Relaxed structures: I4/mmm In(101) on P6/mmm SrAg5(10-10)

8 cells of In(101) on 3 of SrAg5(10-10), with [1-3-1] along [1-210]; the film is strained by +2.7% and −0.7% in the plane and −1.5% along its normal. The learned potential PET-MAD placed the film on the substrate, for up to three pairs of terminations. DFT then relaxed up to 6 Å on each side of the interface, with the rest of the substrate held and the rest of the film rigid, and the same atoms of each slab alone.

The interface (Ag45In40Sr9), relaxed in r2SCAN+rVV10:
94
Lattice="0 5.6969 0 -13.6442 0 0 0 0 40.32" pbc="T T F"
Ag -11.375 0.001 7.426
Ag -6.827 0.001 7.426
Ag -2.279 0.001 7.426
Sr -9.096 2.85 7.486
Sr -4.548 2.85 7.486
Sr 0 2.85 7.486
Ag -9.102 0.003 9.058
Ag -4.554 0.003 9.058
Ag -0.006 0.003 9.058
Ag -11.372 1.429 9.849
Ag -6.824 1.429 9.849
Ag -2.276 1.429 9.849
Ag -11.371 4.263 9.849
Ag -6.823 4.263 9.849
Ag -2.275 4.263 9.849
Ag -9.098 2.848 10.694
Ag -4.55 2.848 10.694
Ag -0.002 2.848 10.694
Sr -9.096 0 12.312
Sr -4.548 0 12.312
Sr 0 0 12.312
Ag -11.37 2.848 12.312
Ag -6.822 2.848 12.312
Ag -2.274 2.848 12.312
Ag -9.096 2.848 13.956
Ag -4.548 2.848 13.956
Ag 0 2.848 13.956
Ag -11.37 1.424 14.778
Ag -6.822 1.424 14.778
Ag -2.274 1.424 14.778
Ag -11.37 4.273 14.778
Ag -6.822 4.273 14.778
Ag -2.274 4.273 14.778
Ag -9.096 0 15.601
Ag -4.548 0 15.601
Ag 0 0 15.601
Ag -11.372 0.006 17.218
Ag -6.83 5.67 17.198
Ag -2.259 5.668 17.199
Sr -13.635 2.852 17.288
Sr -9.1 2.851 17.284
Sr -4.546 2.894 17.271
Ag -4.546 0.097 18.821
Ag -9.071 5.665 18.884
Ag -0.019 5.665 18.904
Ag -6.868 1.516 19.499
Ag -2.225 1.515 19.496
Ag -11.364 1.58 19.547
Ag -11.365 4.316 19.67
Ag -6.711 4.276 19.686
Ag -2.378 4.272 19.681
Ag -4.546 2.591 20.668
Ag -9.02 2.974 20.669
Ag -0.062 2.965 20.67
In -12.961 0.324 21.701
In -9.725 0.317 21.674
In -4.539 5.307 21.672
In -6.727 1.629 22.368
In -2.342 1.657 22.358
In -11.355 3.16 22.378
In -1.625 4.463 22.637
In -7.457 4.429 22.675
In -11.298 0.435 24.48
In -4.482 0.311 24.875
In -0.895 0.527 25.139
In -6.109 3.216 25.141
In -2.833 3.21 25.148
In -12.976 3.32 25.079
In -9.653 3.324 25.078
In -8.054 0.55 25.168
In -11.308 2.615 27.74
In -7.897 2.615 27.74
In -4.486 2.615 27.74
In -1.075 2.615 27.74
In -13.013 5.463 27.74
In -9.602 5.463 27.74
In -6.191 5.463 27.74
In -2.78 5.463 27.74
In -12.99 1.674 30.326
In -9.579 1.674 30.326
In -6.168 1.674 30.326
In -2.757 1.674 30.326
In -11.285 4.522 30.326
In -7.874 4.522 30.326
In -4.463 4.522 30.326
In -1.052 4.522 30.326
In -11.264 0.751 33.009
In -7.853 0.751 33.009
In -4.442 0.751 33.009
In -1.031 0.751 33.009
In -12.969 3.599 33.009
In -9.558 3.599 33.009
In -6.147 3.599 33.009
In -2.736 3.599 33.009

The strained slab of I4/mmm In(101) alone (In40), relaxed in r2SCAN+rVV10:
40
Lattice="0 5.6969 0 -13.6442 0 0 0 0 24" pbc="T T F"
In -13.014 1.396 6.66
In -9.604 1.397 6.659
In -6.194 1.398 6.657
In -2.781 1.396 6.659
In -11.31 4.245 6.66
In -7.9 4.246 6.659
In -4.489 4.245 6.658
In -1.077 4.244 6.66
In -4.471 0.45 9.379
In -1.06 0.45 9.38
In -11.293 0.451 9.38
In -7.881 0.451 9.379
In -13 3.298 9.38
In -9.588 3.299 9.38
In -6.177 3.298 9.379
In -2.767 3.298 9.38
In -11.287 2.488 11.989
In -7.875 2.488 11.989
In -4.464 2.488 11.989
In -1.053 2.488 11.989
In -12.992 5.337 11.989
In -9.581 5.337 11.989
In -6.17 5.337 11.989
In -2.759 5.337 11.989
In -12.969 1.547 14.574
In -9.558 1.547 14.574
In -6.147 1.547 14.574
In -2.736 1.547 14.574
In -11.264 4.396 14.574
In -7.853 4.396 14.574
In -4.441 4.396 14.574
In -1.03 4.396 14.574
In -11.242 0.624 17.258
In -7.831 0.624 17.258
In -4.42 0.624 17.258
In -1.009 0.624 17.258
In -12.948 3.473 17.258
In -9.537 3.473 17.258
In -6.126 3.473 17.258
In -2.715 3.473 17.258

The interface (Ag45In40Sr9), relaxed in r2SCAN+rVV10:
94
Lattice="0 5.6969 0 -13.6442 0 0 0 0 40.32" pbc="T T F"
Ag -9.101 0.001 7.24
Ag -4.553 0.001 7.24
Ag -0.005 0.001 7.24
Ag -11.374 1.386 7.975
Ag -6.825 1.386 7.975
Ag -2.277 1.386 7.975
Ag -11.374 4.315 7.976
Ag -6.826 4.315 7.976
Ag -2.278 4.315 7.976
Ag -9.1 2.851 8.591
Ag -4.552 2.851 8.591
Ag -0.004 2.851 8.591
Sr -9.099 0.001 10.358
Sr -4.551 0.001 10.358
Sr -0.003 0.001 10.358
Ag -11.371 2.85 10.355
Ag -6.823 2.85 10.355
Ag -2.275 2.85 10.355
Ag -9.096 2.848 11.977
Ag -4.548 2.848 11.977
Ag 0 2.848 11.977
Ag -11.37 1.424 12.799
Ag -6.822 1.424 12.799
Ag -2.274 1.424 12.799
Ag -11.37 4.273 12.799
Ag -6.822 4.273 12.799
Ag -2.274 4.273 12.799
Ag -9.096 0 13.622
Ag -4.548 0 13.622
Ag 0 0 13.622
Ag -11.37 0 15.266
Ag -6.822 0 15.266
Ag -2.274 0 15.266
Sr -9.096 2.848 15.266
Sr -4.548 2.848 15.266
Sr 0 2.848 15.266
Ag 0.001 0.001 16.832
Ag -4.547 0.017 16.883
Ag -9.091 5.685 16.897
Ag -11.358 1.433 17.724
Ag -2.26 1.41 17.743
Ag -11.375 4.293 17.741
Ag -6.794 4.279 17.748
Ag -2.286 4.267 17.729
Ag -6.837 1.414 17.751
Ag -4.539 2.777 18.53
Ag -13.638 2.857 18.487
Ag -9.095 2.907 18.511
Sr -13.638 0.013 19.976
Sr -4.544 5.586 20.111
Sr -9.103 0.09 20.15
Ag -11.372 2.842 20.206
Ag -6.835 2.852 20.2
Ag -2.234 2.875 20.221
In -9.315 3.167 22.248
In -4.144 2.402 22.285
In -11.49 1.085 22.583
In -6.978 1.31 22.61
In -12.496 4.014 22.639
In -2.118 4.67 22.599
In -0.994 1.75 22.684
In -6.446 4.266 22.71
In -9.336 0.62 24.907
In -2.598 0.768 25.242
In -10.96 3.502 25.248
In -4.213 3.629 25.179
In -7.716 3.503 25.348
In -0.812 3.609 25.34
In -12.733 0.697 25.385
In -5.892 0.709 25.38
In -12.749 2.706 27.948
In -9.338 2.706 27.948
In -5.927 2.706 27.948
In -2.516 2.706 27.948
In -11.043 5.555 27.948
In -7.632 5.555 27.948
In -4.221 5.555 27.948
In -0.81 5.555 27.948
In -11.02 1.765 30.534
In -7.609 1.765 30.534
In -4.198 1.765 30.534
In -0.787 1.765 30.534
In -12.726 4.614 30.534
In -9.315 4.614 30.534
In -5.904 4.614 30.534
In -2.493 4.614 30.534
In -12.705 0.842 33.217
In -9.294 0.842 33.217
In -5.883 0.842 33.217
In -2.472 0.842 33.217
In -10.999 3.691 33.217
In -7.588 3.691 33.217
In -4.177 3.691 33.217
In -0.766 3.691 33.217
